Relaxed structures: I4/mmm KrF2(101) on P3221 SiO2(10-10)

5 cells of KrF2(101) on 3 of SiO2(10-10), with [13-1] along [1-21-3]; the film is strained by +2.5% and +0.4% in the plane and −2.1% along its normal. The learned potential PET-MAD placed the film on the substrate, for up to three pairs of terminations. DFT then relaxed up to 6 Å on each side of the interface, with the rest of the substrate held and the rest of the film rigid, and the same atoms of each slab alone.

The interface (60 F, 30 Kr, 90 O and 45 Si atoms), relaxed in r2SCAN+rVV10:
225
Lattice="4.874 5.3827 0 -9.748 5.3827 0 0 0 57.6" pbc="T T F"
O -5.275 4.505 7.215
O -0.401 4.505 7.215
O -5.275 9.888 7.215
Si -4.905 3.753 8.466
Si -0.031 3.753 8.466
Si -4.905 9.136 8.466
O -0.739 2.419 9.008
O -5.613 7.802 9.008
O -0.739 7.802 9.008
O -3.799 4.196 9.562
O 1.075 4.196 9.562
O -3.799 9.578 9.562
O -7.62 6.56 10.152
O -2.746 6.56 10.152
O 2.128 6.56 10.152
Si -1.279 1.794 10.398
Si -6.153 7.177 10.398
Si -1.279 7.177 10.398
Si -8.588 5.38 10.674
Si -3.714 5.38 10.674
Si 1.16 5.38 10.674
O -0.319 0.599 10.904
O -5.193 5.982 10.904
O -0.319 5.982 10.904
O -1.312 2.972 11.5
O -6.186 8.355 11.5
O -1.312 8.355 11.5
O -8.052 4.76 12.057
O -3.178 4.76 12.057
O 1.696 4.76 12.057
Si -2.255 3.579 12.661
Si 2.619 3.579 12.661
Si -2.255 8.961 12.661
O -3.198 2.396 13.225
O 1.676 2.396 13.225
O -3.198 7.778 13.225
O -6.204 4.193 13.825
O -1.33 4.193 13.825
O 3.544 4.193 13.825
O -0.345 1.19 14.394
O -5.219 6.573 14.394
O -0.345 6.573 14.394
Si 1.132 1.794 14.62
Si -3.742 7.177 14.62
Si 1.132 7.177 14.62
Si -6.179 5.383 14.919
Si -1.305 5.383 14.919
Si 3.569 5.383 14.919
O -7.656 5.987 15.146
O -2.782 5.987 15.146
O 2.092 5.987 15.146
O -3.767 2.984 15.714
O 1.107 2.984 15.714
O -3.767 8.367 15.714
O -5.636 4.779 16.312
O -0.762 4.779 16.312
O 4.112 4.779 16.312
Si -4.701 3.589 16.88
Si 0.173 3.589 16.88
Si -4.701 8.971 16.88
O -0.762 2.398 17.448
O -5.636 7.781 17.448
O -0.762 7.781 17.448
O -3.767 4.193 18.046
O 1.107 4.193 18.046
O -3.767 9.575 18.046
O -7.656 6.573 18.615
O -2.782 6.573 18.615
O 2.092 6.573 18.615
Si -1.305 1.794 18.84
Si -6.179 7.177 18.84
Si -1.305 7.177 18.84
Si -8.616 5.383 19.141
Si -3.742 5.383 19.141
Si 1.132 5.383 19.141
O -0.345 0.604 19.366
O -5.219 5.987 19.366
O -0.345 5.987 19.366
O -1.33 2.984 19.935
O -6.204 8.367 19.935
O -1.33 8.367 19.935
O -8.073 4.779 20.533
O -3.199 4.779 20.533
O 1.675 4.779 20.533
Si -2.264 3.589 21.101
Si 2.61 3.589 21.101
Si -2.264 8.971 21.101
O -3.199 2.398 21.669
O 1.675 2.398 21.669
O -3.199 7.781 21.669
O -6.204 4.193 22.267
O -1.33 4.193 22.267
O 3.544 4.193 22.267
O -0.345 1.19 22.836
O -5.219 6.573 22.836
O -0.345 6.573 22.836
Si 1.132 1.794 23.061
Si -3.742 7.177 23.061
Si 1.132 7.177 23.061
Si -6.178 5.382 23.361
Si -1.301 5.381 23.365
Si 3.572 5.384 23.362
O -7.656 5.985 23.586
O -2.778 5.989 23.59
O 2.092 5.985 23.591
O -3.754 2.997 24.137
O 1.098 2.967 24.182
O -3.789 8.349 24.17
O -5.635 4.781 24.754
O -0.747 4.785 24.758
O 4.139 4.806 24.755
Si -4.673 3.606 25.312
Si -4.693 8.992 25.336
Si 0.18 3.6 25.351
O -0.714 7.777 25.881
O -0.771 2.44 25.954
O -5.682 7.873 25.953
O -3.677 4.254 26.406
O 1.123 4.216 26.513
O -3.683 9.556 26.462
O -7.653 6.579 27.133
O -2.737 6.644 27.157
O 2.097 6.596 27.166
Si -1.268 1.772 27.338
Si -6.169 7.19 27.329
Si -1.239 7.231 27.315
Si -3.714 5.416 27.521
Si -8.605 5.351 27.556
Si 1.127 5.389 27.617
O -0.362 0.488 27.72
O -5.207 5.956 27.726
O -0.344 5.995 27.855
O -1.071 8.562 28.233
O -1.157 2.92 28.489
O -6.134 8.319 28.505
F -3.265 4.746 28.878
F -8.117 4.774 28.938
F 1.606 4.823 29.004
Kr -2.072 2.418 30.186
Kr -5.824 3.322 30.193
F -3.472 7.129 30.215
Kr -6.535 7.515 30.288
F 0.302 0.907 30.853
Kr -2.588 5.971 31.479
F -3.02 1.995 31.808
Kr -4.36 10.026 31.782
F -6.877 6.743 32.024
F -5.727 3.573 32.093
F -1.662 4.801 32.614
F -4.183 8.358 32.655
F -0.824 2.699 34.016
F 3.09 3.776 33.986
F 0.027 6.967 33.995
F -3.869 5.93 34.07
F -7.608 4.948 34.161
Kr 0.472 5.436 35.02
Kr -6.277 7.604 35.018
Kr -0.451 1.159 35.053
Kr -3.426 4.367 35.059
Kr -2.374 8.722 35.102
F -2.987 2.816 36.056
F 0.913 3.893 36.056
F -5.911 6.046 36.056
F -2.012 7.122 36.056
F -4.936 10.352 36.056
F -5.271 3.806 37.44
F -1.372 4.882 37.44
F 2.527 5.959 37.44
F -8.195 7.036 37.44
F -4.296 8.112 37.44
Kr -0.989 3.279 38.419
Kr 2.91 4.356 38.419
Kr -7.812 5.433 38.419
Kr -3.913 6.509 38.419
Kr -0.014 7.586 38.419
F -0.603 1.675 39.398
F -3.527 4.905 39.398
F 0.372 5.982 39.398
F -6.451 8.135 39.398
F -2.552 9.211 39.398
F -2.887 2.665 40.782
F 1.012 3.742 40.782
F -5.811 5.895 40.782
F -1.912 6.972 40.782
F -4.837 10.201 40.782
Kr 1.395 2.139 41.762
Kr -5.429 4.292 41.762
Kr -1.529 5.369 41.762
Kr 2.37 6.445 41.762
Kr -4.454 8.598 41.762
F -1.143 3.765 42.741
F 2.756 4.841 42.741
F -7.967 5.918 42.741
F -4.068 6.994 42.741
F -0.168 8.071 42.741
F -0.503 1.525 44.125
F -3.428 4.754 44.125
F 0.472 5.831 44.125
F -6.352 7.984 44.125
F -2.453 9.061 44.125
Kr -3.073 3.262 45.251
Kr 0.826 4.339 45.251
Kr 4.726 5.416 45.251
Kr -5.997 6.492 45.251
Kr -2.098 7.569 45.251
F -2.715 1.762 46.372
F 1.184 2.839 46.372
F -5.64 4.992 46.372
F -1.74 6.068 46.372
F -4.665 9.298 46.372
F -5.063 2.825 47.901
F -1.164 3.902 47.901
F 2.735 4.979 47.901
F -7.987 6.055 47.901
F -4.088 7.132 47.901
Kr -0.795 2.379 48.991
Kr 3.104 3.455 48.991
Kr -7.619 4.532 48.991
Kr -3.72 5.608 48.991
Kr 0.18 6.685 48.991
F -0.433 0.862 50.082
F -3.358 4.092 50.082
F 0.542 5.168 50.082
F -6.282 7.321 50.082
F -2.383 8.398 50.082

The strained slab of I4/mmm KrF2(101) alone (60 F and 30 Kr atoms), relaxed in r2SCAN+rVV10:
90
Lattice="4.874 5.3827 0 -9.748 5.3827 0 0 0 33.6" pbc="T T F"
F -0.297 0.603 7.298
F -3.22 3.833 7.298
F 0.678 4.91 7.298
F -6.144 7.062 7.3
F -2.245 8.138 7.298
Kr -2.825 2.282 8.315
Kr 1.073 3.359 8.315
Kr -5.748 5.51 8.317
Kr -1.849 6.587 8.316
Kr -4.775 9.817 8.315
F 1.477 1.789 9.321
F -5.345 3.94 9.323
F -1.446 5.017 9.321
F 2.453 6.094 9.321
F -4.373 8.247 9.321
F -0.88 2.813 10.731
F 3.02 3.889 10.731
F -7.703 4.966 10.731
F -3.804 6.043 10.731
F 0.095 7.119 10.731
Kr -0.491 1.252 11.747
Kr -3.414 4.481 11.746
Kr 0.485 5.558 11.747
Kr -6.338 7.711 11.747
Kr -2.439 8.787 11.746
F -3.029 2.926 12.764
F 0.87 4.002 12.764
F -5.953 6.155 12.764
F -2.054 7.232 12.764
F -4.978 10.462 12.764
F 1.51 1.763 14.148
F -5.313 3.916 14.148
F -1.414 4.992 14.148
F 2.485 6.069 14.148
F -4.338 8.222 14.148
Kr -1.031 3.389 15.128
Kr 2.868 4.466 15.128
Kr -7.855 5.542 15.128
Kr -3.956 6.619 15.128
Kr -0.056 7.695 15.128
F -0.645 1.785 16.107
F -3.569 5.015 16.107
F 0.33 6.091 16.107
F -6.494 8.245 16.107
F -2.595 9.321 16.107
F -2.929 2.775 17.491
F 0.97 3.852 17.491
F -5.854 6.005 17.491
F -1.955 7.081 17.491
F -4.879 10.311 17.491
Kr 1.353 2.249 18.471
Kr -5.471 4.402 18.471
Kr -1.572 5.478 18.471
Kr 2.328 6.555 18.471
Kr -4.496 8.708 18.471
F -1.185 3.874 19.45
F 2.714 4.951 19.45
F -8.009 6.027 19.45
F -4.11 7.104 19.45
F -0.211 8.181 19.45
F -0.545 1.635 20.834
F -3.47 4.864 20.834
F 0.429 5.941 20.834
F -6.394 8.094 20.834
F -2.495 9.17 20.834
Kr -0.191 0.143 21.959
Kr -3.115 3.372 21.959
Kr 0.784 4.449 21.959
Kr -6.04 6.602 21.959
Kr -2.14 7.678 21.959
F -2.757 1.872 23.08
F 1.142 2.949 23.08
F -5.682 5.102 23.08
F -1.783 6.178 23.08
F -4.707 9.408 23.08
F -5.105 2.935 24.61
F -1.206 4.012 24.61
F 2.693 5.088 24.61
F -8.03 6.165 24.61
F -4.131 7.241 24.61
Kr -0.838 2.489 25.7
Kr 3.062 3.565 25.7
Kr -7.661 4.642 25.7
Kr -3.762 5.718 25.7
Kr 0.137 6.795 25.7
F -0.475 0.972 26.791
F -3.4 4.201 26.791
F 0.499 5.278 26.791
F -6.324 7.431 26.791
F -2.425 8.508 26.791

The interface (60 F, 30 Kr, 90 O and 45 Si atoms), relaxed in r2SCAN+rVV10:
225
Lattice="4.874 5.3827 0 -9.748 5.3827 0 0 0 56" pbc="T T F"
O -3.89 3.945 7.037
O 0.984 3.945 7.037
O -3.89 9.328 7.037
O -6.995 6.143 7.275
O -2.121 6.143 7.275
O 2.753 6.143 7.275
Si -8.28 5.165 7.826
Si -3.406 5.165 7.826
Si 1.468 5.165 7.826
Si -1.035 1.584 8.044
Si -5.91 6.967 8.044
Si -1.035 6.967 8.044
O 0.406 1.032 8.133
O -4.468 6.415 8.133
O 0.406 6.415 8.133
O -1.316 2.802 8.988
O -6.19 8.185 8.988
O -1.316 8.185 8.988
O -7.778 4.863 9.39
O -2.904 4.863 9.39
O 1.97 4.863 9.39
Si -2.238 3.586 10.086
Si 2.636 3.586 10.086
Si -2.238 8.969 10.086
O -3.248 2.47 10.661
O 1.626 2.47 10.661
O -3.248 7.852 10.661
O -6.176 4.16 11.272
O -1.302 4.16 11.272
O 3.572 4.16 11.272
O -0.342 1.18 11.795
O -5.216 6.563 11.795
O -0.342 6.563 11.795
Si 1.129 1.802 12.04
Si -3.745 7.185 12.04
Si 1.129 7.185 12.04
Si -6.179 5.383 12.341
Si -1.305 5.383 12.341
Si 3.569 5.383 12.341
O -7.656 5.987 12.567
O -2.782 5.987 12.567
O 2.092 5.987 12.567
O -3.767 2.984 13.135
O 1.107 2.984 13.135
O -3.767 8.367 13.135
O -5.636 4.779 13.733
O -0.762 4.779 13.733
O 4.112 4.779 13.733
Si -4.701 3.589 14.301
Si 0.173 3.589 14.301
Si -4.701 8.971 14.301
O -0.762 2.398 14.87
O -5.636 7.781 14.87
O -0.762 7.781 14.87
O -3.767 4.193 15.468
O 1.107 4.193 15.468
O -3.767 9.575 15.468
O -7.656 6.573 16.036
O -2.782 6.573 16.036
O 2.092 6.573 16.036
Si -1.305 1.794 16.262
Si -6.179 7.177 16.262
Si -1.305 7.177 16.262
Si -8.616 5.383 16.562
Si -3.742 5.383 16.562
Si 1.132 5.383 16.562
O -0.345 0.604 16.788
O -5.219 5.987 16.788
O -0.345 5.987 16.788
O -1.33 2.984 17.356
O -6.204 8.367 17.356
O -1.33 8.367 17.356
O -8.073 4.779 17.954
O -3.199 4.779 17.954
O 1.675 4.779 17.954
Si -2.264 3.589 18.522
Si 2.61 3.589 18.522
Si -2.264 8.971 18.522
O -3.199 2.398 19.091
O 1.675 2.398 19.091
O -3.199 7.781 19.091
O -6.204 4.193 19.689
O -1.33 4.193 19.689
O 3.544 4.193 19.689
O -0.345 1.19 20.257
O -5.219 6.573 20.257
O -0.345 6.573 20.257
Si 1.132 1.794 20.483
Si -3.742 7.177 20.483
Si 1.132 7.177 20.483
Si -6.179 5.383 20.783
Si -1.305 5.383 20.783
Si 3.569 5.383 20.783
O -7.656 5.987 21.009
O -2.782 5.987 21.009
O 2.092 5.987 21.009
O -3.767 2.984 21.577
O 1.107 2.984 21.577
O -3.767 8.367 21.577
O -5.632 4.78 22.173
O -0.751 4.793 22.175
O 4.118 4.783 22.175
Si 0.195 3.612 22.747
Si -4.692 3.597 22.753
Si -4.68 8.989 22.752
O -0.737 2.423 23.318
O -5.603 7.819 23.369
O -0.762 7.823 23.376
O -3.726 4.208 23.889
O 1.142 4.233 23.897
O -3.722 9.599 23.894
O -7.647 6.616 24.429
O -2.766 6.572 24.536
O 2.111 6.635 24.493
Si -1.269 1.816 24.71
Si -6.163 7.171 24.734
Si -1.295 7.192 24.765
Si -8.58 5.415 24.978
Si -3.725 5.363 25.018
Si 1.174 5.416 25.002
O -0.327 0.599 25.205
O -5.214 5.95 25.216
O -0.309 5.999 25.239
O -1.227 2.994 25.816
O -6.212 8.284 25.901
O -1.351 8.337 25.897
O -3.188 4.708 26.393
O 1.772 4.825 26.376
O -7.995 4.871 26.367
Si 2.678 3.666 27.032
Si -2.033 3.759 26.985
Si -2.141 9.159 27.038
F -0.98 4.651 27.753
O 1.676 2.723 27.895
F -5.953 4.585 27.877
O -2.71 2.725 28.043
F 3.739 4.327 27.997
O -2.987 8.178 28.003
Kr -1.431 1.689 29.161
F -4.473 6.287 29.253
F -0.398 7.495 29.337
Kr -7.333 7.134 29.472
Kr -3.035 8.647 29.932
Kr -3.921 4.749 30.201
Kr 0.075 5.874 30.207
F -0.292 0.592 30.266
F 0.513 4.222 31.022
F -6.722 6.098 30.968
F -3.309 3.208 31.126
F -3.071 8.924 31.83
F -5.534 8.362 32.502
F 0.854 2.164 32.604
F -5.558 4.364 32.592
F -1.958 5.413 32.577
F 1.897 6.457 32.571
Kr -1.612 3.858 33.643
Kr 2.266 4.919 33.637
Kr -8.495 5.994 33.619
Kr -4.83 6.984 33.596
Kr -0.521 8.185 33.645
F -1.268 2.308 34.679
F 2.632 3.384 34.679
F -4.192 5.537 34.679
F -0.293 6.614 34.679
F -3.217 9.843 34.679
F -3.552 3.298 36.063
F 0.347 4.374 36.063
F 4.246 5.451 36.063
F -6.476 6.527 36.063
F -2.577 7.604 36.063
Kr 0.73 2.771 37.043
Kr -6.093 4.924 37.043
Kr -2.194 6.001 37.043
Kr 1.705 7.077 37.043
Kr -5.119 9.23 37.043
F -5.707 3.32 38.022
F -1.808 4.397 38.022
F 2.091 5.473 38.022
F -8.632 6.55 38.022
F -4.732 7.626 38.022
F -1.168 2.157 39.406
F 2.731 3.234 39.406
F -4.092 5.387 39.406
F -0.193 6.463 39.406
F -3.118 9.693 39.406
Kr -0.785 0.554 40.386
Kr -3.71 3.784 40.386
Kr 0.19 4.86 40.386
Kr -6.634 7.013 40.386
Kr -2.735 8.09 40.386
F -3.323 2.18 41.365
F 0.576 3.256 41.365
F -6.248 5.409 41.365
F -2.348 6.486 41.365
F -5.273 9.716 41.365
F -5.608 3.17 42.749
F -1.708 4.246 42.749
F 2.191 5.323 42.749
F -8.532 6.399 42.749
F -4.633 7.476 42.749
Kr -1.354 2.754 43.874
Kr 2.546 3.831 43.874
Kr -8.177 4.907 43.874
Kr -4.278 5.984 43.874
Kr -0.379 7.06 43.874
F -0.996 1.254 44.995
F -3.921 4.484 44.995
F -0.021 5.56 44.995
F -6.845 7.713 44.995
F -2.946 8.79 44.995
F -3.344 2.317 46.525
F 0.555 3.394 46.525
F -6.268 5.547 46.525
F -2.369 6.623 46.525
F -5.294 9.853 46.525
Kr 0.924 1.87 47.615
Kr -5.9 4.024 47.615
Kr -2.001 5.1 47.615
Kr 1.899 6.177 47.615
Kr -4.925 8.33 47.615
F -1.638 3.583 48.706
F 2.261 4.66 48.706
F -8.462 5.736 48.706
F -4.563 6.813 48.706
F -0.664 7.889 48.706
